Relaxed structures: Fm-3m ScSe(100) on Pnma Ca2GeO4(100)

7 cells of ScSe(100) on 3 of Ca2GeO4(100), with [013] along [01-1]; the film is strained by +4.4% and −2.2% in the plane and +0.0% along its normal. The learned potential PET-MAD placed the film on the substrate, for up to three pairs of terminations. DFT then relaxed up to 6 Å on each side of the interface, with the rest of the substrate held and the rest of the film rigid, and the same atoms of each slab alone.

The interface (48 Ca, 24 Ge, 96 O, 35 Sc and 35 Se atoms), relaxed in r2SCAN+rVV10:
238
Lattice="5.2371 6.7692 0 -10.4742 6.7692 0 0 0 48" pbc="T T F"
Ca -2.446 1.692 6.518
Ca -7.684 8.462 6.518
Ca -2.446 8.462 6.518
O -1.519 3.599 6.899
O -6.757 6.556 6.903
O -1.52 6.556 6.903
O 3.717 6.556 6.903
O -6.757 10.368 6.899
O -1.52 10.368 6.899
Ge -7.42 5.076 7.608
Ge -2.183 5.076 7.608
Ge 3.054 5.076 7.608
O -3.9 5.077 7.807
O 1.338 5.077 7.807
O -3.9 11.846 7.807
O -8.989 8.459 8.212
O -3.752 8.459 8.212
O 1.485 8.459 8.212
Ca -5.19 3.426 8.711
Ca 0.047 3.426 8.711
Ca -5.19 6.723 8.715
Ca 0.047 6.723 8.715
Ca -5.19 10.196 8.711
Ca -5.19 13.492 8.715
O -6.658 5.074 9.236
O -1.421 5.074 9.236
O 3.817 5.074 9.236
O -1.231 1.692 9.723
O -6.468 8.461 9.723
O -1.231 8.461 9.723
Ge -8.203 8.46 9.841
Ge -2.966 8.46 9.841
Ge 2.271 8.46 9.841
O -3.735 3.083 10.591
O 1.502 3.083 10.591
O -8.97 7.068 10.592
O -3.733 7.068 10.592
O 1.504 7.068 10.592
O -3.735 9.852 10.591
Ca -2.638 5.076 11.175
Ca 2.599 5.076 11.175
Ca -2.638 11.845 11.175
Ca -0.042 1.692 11.856
Ca -5.279 8.461 11.856
Ca -0.042 8.461 11.856
O -1.132 3.677 12.497
O -6.369 6.477 12.497
O -1.132 6.477 12.497
O 4.105 6.477 12.497
O -6.369 10.446 12.497
O -1.132 10.446 12.497
Ge -5.597 5.077 13.267
O -3.851 5.077 13.307
Ge -0.36 5.077 13.267
O 1.386 5.077 13.307
Ge -5.597 11.846 13.267
O -3.851 11.846 13.307
O 1.111 1.692 13.834
O -4.126 8.461 13.834
O 1.111 8.461 13.834
Ca -2.619 3.385 14.361
Ca 2.619 3.385 14.361
Ca -7.856 6.769 14.361
Ca -2.619 6.769 14.361
Ca 2.619 6.769 14.361
Ca -2.619 10.154 14.361
O -6.348 5.077 14.889
O -1.111 5.077 14.889
O -6.348 11.846 14.889
O -1.386 1.692 15.416
O -6.624 8.461 15.416
O -1.386 8.461 15.416
Ge 0.36 1.692 15.455
Ge -4.877 8.461 15.455
Ge 0.36 8.461 15.455
O -4.105 3.092 16.225
O 1.132 3.092 16.225
O -9.342 7.061 16.225
O -4.105 7.061 16.225
O 1.132 7.062 16.225
O -4.105 9.861 16.225
Ca -5.195 5.077 16.867
Ca 0.042 5.077 16.867
Ca -5.195 11.846 16.867
Ca -2.577 1.692 17.533
Ca -7.814 8.461 17.533
Ca -2.577 8.461 17.533
O -1.487 3.677 18.174
O -6.724 6.477 18.174
O -1.487 6.477 18.174
O 3.75 6.477 18.174
O -6.724 10.446 18.174
O -1.487 10.446 18.174
Ge -7.495 5.077 18.945
Ge -2.258 5.077 18.945
Ge 2.979 5.077 18.945
O -4.005 5.077 18.984
O 1.232 5.077 18.984
O -4.005 11.846 18.984
O -8.966 8.461 19.511
O -3.729 8.461 19.511
O 1.508 8.461 19.511
Ca 0 0 20.038
Ca -5.237 3.385 20.038
Ca 0 3.385 20.038
Ca -5.237 6.769 20.038
Ca 0 6.769 20.038
Ca -5.237 10.154 20.038
O -6.745 5.077 20.566
O -1.508 5.077 20.566
O 3.729 5.077 20.566
O -1.232 1.692 21.093
Ge -8.216 8.461 21.132
O -6.469 8.461 21.093
Ge -2.979 8.461 21.132
O -1.232 8.461 21.093
Ge 2.258 8.461 21.132
O -3.75 3.092 21.902
O 1.487 3.092 21.902
O -8.987 7.061 21.902
O -3.75 7.061 21.902
O 1.487 7.061 21.902
O -3.75 9.861 21.902
Ca -2.661 5.077 22.544
Ca 2.577 5.077 22.544
Ca -2.66 11.846 22.544
Ca -5.272 8.468 23.154
Ca -0.068 1.689 23.267
Ca 0.006 8.439 23.258
O -6.347 6.475 23.717
O -1.189 3.647 23.81
O -1.048 10.445 23.777
O -6.365 10.454 23.816
O -1.076 6.447 23.852
O 4.068 6.475 23.9
Ge -5.549 5.119 24.504
Ge -0.374 4.993 24.58
Ge -5.613 11.845 24.628
O -3.866 11.8 24.615
O 1.365 5.025 24.731
O -3.812 5.091 24.692
O -3.929 8.369 24.998
O 1.065 1.878 25.315
Ca -7.926 6.785 25.619
O 0.933 8.407 25.604
Ca -7.769 10.082 25.616
Ca -2.514 10.147 25.595
Ca -2.47 6.769 25.725
Ca -2.701 3.332 25.839
Ca 2.553 6.721 25.826
O -6.357 5.127 26.087
O -1.12 4.997 26.208
O -6.379 11.761 26.248
O -6.543 8.381 26.413
O -1.476 1.618 26.48
Ge -4.838 8.375 26.522
Ge 0.207 1.534 26.862
O -1.444 8.541 27.106
O -9.504 6.792 27.214
Ge 0.34 8.503 27.297
O -4.067 9.782 27.282
O -4.005 7.146 27.509
O -4.147 3.217 27.941
Ca 0.147 4.88 27.978
Ca -5.263 5.211 27.958
Ca -4.912 11.689 28.004
O 0.829 7.013 28.11
O 0.508 2.694 28.159
Sc -2.836 8.776 28.663
Se 2.335 4.233 30.244
Sc 0.191 2.532 30.301
Se -1.401 4.997 30.307
Se 3.105 8.021 30.27
Sc -3.644 3.424 30.425
Se -8.93 6.934 30.379
Sc 0.795 6.788 30.482
Se -0.85 8.974 30.47
Se -4.579 10.027 30.468
Se -5.173 6.104 30.567
Sc -6.797 8.486 30.725
Sc -2.233 11.413 30.69
Sc 4.404 5.791 30.85
Se 0.014 2.686 33.141
Sc 2.324 4.035 33.082
Sc -1.507 5.12 33.063
Sc -8.923 6.984 33.138
Sc 2.977 8.031 33.055
Se -3.731 3.647 33.158
Sc -5.255 6.099 33.208
Se 0.778 6.51 33.187
Se -2.976 7.503 33.196
Sc -0.726 8.927 33.169
Sc -4.497 9.934 33.172
Se -6.717 8.46 33.291
Se -2.224 11.349 33.282
Se -5.986 12.371 33.343
Sc 0.024 2.657 35.919
Sc -3.716 3.624 35.919
Se 2.269 4.108 35.919
Se -1.472 5.074 35.919
Se -5.213 6.041 35.919
Sc 0.772 6.525 35.919
Se -8.954 7.009 35.919
Sc -2.968 7.492 35.919
Se 3.017 7.976 35.919
Sc -6.709 8.459 35.919
Se -0.724 8.943 35.919
Se -4.465 9.91 35.919
Sc -2.22 11.36 35.919
Sc -5.961 12.327 35.919
Se 0.022 2.643 38.564
Se -3.719 3.61 38.564
Se 0.77 6.511 38.564
Se -2.971 7.478 38.564
Se -6.712 8.445 38.564
Se -2.223 11.346 38.564
Se -5.964 12.313 38.564
Sc 2.267 4.094 38.702
Sc -1.474 5.061 38.702
Sc -5.215 6.028 38.702
Sc -8.956 6.995 38.702
Sc 3.015 7.962 38.702
Sc -0.726 8.929 38.702
Sc -4.466 9.896 38.702
Sc 0.022 2.644 41.125
Sc -3.719 3.611 41.125
Sc 0.77 6.512 41.125
Sc -2.971 7.479 41.125
Sc -6.712 8.446 41.125
Sc -2.223 11.347 41.125
Sc -5.963 12.314 41.125
Se 2.266 4.093 41.477
Se -1.474 5.06 41.477
Se -5.215 6.027 41.477
Se -8.956 6.994 41.477
Se 3.014 7.961 41.477
Se -0.726 8.928 41.477
Se -4.467 9.895 41.477

The strained slab of Fm-3m ScSe(100) alone (35 Sc and 35 Se atoms), relaxed in r2SCAN+rVV10:
70
Lattice="5.2371 6.7692 0 -10.4742 6.7692 0 0 0 25.6" pbc="T T F"
Se 2.268 4.097 7.13
Se -1.472 5.064 7.13
Se -5.213 6.031 7.131
Se -8.954 6.998 7.13
Se 3.016 7.966 7.13
Se -0.724 8.932 7.131
Se -4.465 9.899 7.131
Sc 0.026 2.644 7.586
Sc -3.717 3.614 7.586
Sc 0.773 6.514 7.587
Sc -2.969 7.481 7.587
Sc -6.71 8.449 7.586
Sc -2.222 11.351 7.586
Sc -5.962 12.318 7.586
Sc 2.267 4.102 9.913
Sc -1.475 5.07 9.913
Sc -5.212 6.033 9.914
Sc -8.956 7.003 9.913
Sc 3.016 7.968 9.913
Sc -0.724 8.934 9.913
Sc -4.465 9.902 9.913
Se 0.022 2.652 10.161
Se -3.717 3.617 10.161
Se 0.771 6.519 10.161
Se -2.97 7.487 10.161
Se -6.71 8.453 10.161
Se -2.221 11.354 10.161
Se -5.962 12.32 10.161
Sc 0.022 2.659 12.807
Sc -3.718 3.626 12.807
Se 2.267 4.109 12.807
Se -1.474 5.076 12.807
Se -5.215 6.043 12.807
Sc 0.771 6.527 12.807
Se -8.956 7.01 12.807
Sc -2.97 7.494 12.807
Se 3.015 7.977 12.807
Sc -6.711 8.461 12.807
Se -0.726 8.944 12.807
Se -4.467 9.911 12.807
Sc -2.222 11.362 12.807
Sc -5.963 12.329 12.807
Se 0.02 2.645 15.452
Se -3.721 3.612 15.452
Se 0.768 6.513 15.452
Se -2.973 7.48 15.452
Se -6.714 8.447 15.452
Se -2.225 11.348 15.452
Se -5.966 12.315 15.452
Sc 2.265 4.096 15.59
Sc -1.476 5.063 15.59
Sc -5.217 6.03 15.59
Sc -8.957 6.997 15.59
Sc 3.013 7.964 15.59
Sc -0.728 8.931 15.59
Sc -4.468 9.898 15.59
Sc 0.02 2.646 18.013
Sc -3.721 3.613 18.013
Sc 0.768 6.514 18.013
Sc -2.973 7.481 18.013
Sc -6.713 8.448 18.013
Sc -2.224 11.349 18.013
Sc -5.965 12.316 18.013
Se 2.264 4.095 18.365
Se -1.476 5.062 18.365
Se -5.217 6.029 18.365
Se -8.958 6.996 18.365
Se 3.013 7.963 18.365
Se -0.728 8.93 18.365
Se -4.469 9.897 18.365
